Relaxed structures: In0.1875Ga0.8125As0.6875Sb0.3125/Al0.625Ga0.375As0.4375Sb0.5625 on InP(001)

Each layer is strained to the substrate's lattice, and an alloy is one quasirandom cell.

A superlattice of the two layers (Al17As28Ga27In4Sb20), relaxed in r2SCAN:
96
Lattice="8.3226 0 0 0 8.3226 0 0 0 35.5085" pbc="T T T"
Ga 4.045 8.247 0.732
In 0.121 0.008 0.795
Ga 4.114 4.225 0.801
Ga 0.03 4.167 0.904
As 6.197 4.164 2.214
Sb 6.141 0.005 2.292
As 2.115 4.172 2.278
As 2.195 8.313 2.342
Ga 2.145 2.095 3.681
Ga 6.177 2.2 3.738
Ga 6.211 6.129 3.699
Ga 2.119 6.23 3.682
As 0.019 2.169 4.999
As 0.002 6.157 4.989
As 4.165 6.228 5.103
As 4.138 2.092 5.187
Ga 0.066 4.175 6.428
Ga 4.079 4.205 6.493
In 8.297 8.314 6.501
Ga 4.174 8.269 6.563
As 2.06 4.273 7.859
Sb 6.243 4.169 7.972
As 2.15 8.201 7.977
As 6.167 8.293 8.069
In 2.118 2.123 9.332
Ga 2.031 6.185 9.426
Ga 6.189 2.002 9.459
Ga 6.299 6.293 9.539
As 0.035 6.15 10.908
Sb 8.264 2.16 10.994
Sb 4.133 6.226 11.046
Sb 4.2 2.093 11.136
Ga 8.312 4.265 12.547
In 0.102 8.206 12.51
Ga 4.061 8.299 12.636
Ga 4.196 4.188 12.695
As 2.061 4.187 13.98
As 6.285 4.208 14.067
As 2.14 8.31 14.123
Sb 6.192 8.294 14.132
Ga 2.073 2.127 15.409
Ga 2.102 6.207 15.432
Ga 6.276 2.192 15.53
Ga 6.242 6.142 15.598
As 4.122 2.134 16.834
As 0.065 2.115 16.89
As 0.072 6.214 16.874
As 4.111 6.194 16.887
Ga 4.076 0.013 18.176
Al 0.123 8.308 18.212
Al 0.13 4.183 18.286
Al 4.052 4.151 18.277
As 2.111 8.311 19.687
Sb 6.234 8.302 19.672
As 2.101 4.178 19.765
Sb 6.242 4.181 19.762
Al 2.099 2.065 21.07
Al 2.166 6.263 21.149
Al 6.248 2.042 21.274
Al 6.13 6.281 21.351
As 4.092 6.276 22.727
Sb 0.073 2.04 22.764
Sb 4.111 2.06 22.771
Sb 0.045 6.28 22.756
Ga 4.135 4.28 24.188
Al 0.01 4.16 24.3
Ga 4.059 8.217 24.28
Ga 0.116 8.319 24.399
Sb 2.119 4.19 25.834
Sb 6.192 4.205 25.832
As 2.123 8.277 25.824
Sb 6.214 8.288 25.819
Ga 2.181 1.974 27.241
Ga 6.117 2.072 27.362
Al 2.095 6.345 27.358
Al 6.241 6.261 27.494
As 4.098 2.048 28.785
Sb 0.036 2.063 28.788
As 0.059 6.274 28.794
As 4.115 6.283 28.788
Al 4.046 4.171 30.105
Ga 4.087 0.001 30.219
Al 0.124 4.286 30.249
Al 0.112 8.211 30.308
As 2.144 4.21 31.659
Sb 6.188 4.21 31.654
As 2.124 8.286 31.743
Sb 6.219 8.28 31.762
Al 2.105 2.123 33.013
Al 6.223 2.119 33.234
Al 2.203 6.207 33.161
Al 6.068 6.207 33.376
Sb 0.069 2.206 34.676
Sb 0.032 6.128 34.685
Sb 4.091 2.096 34.75
As 4.071 6.217 34.811
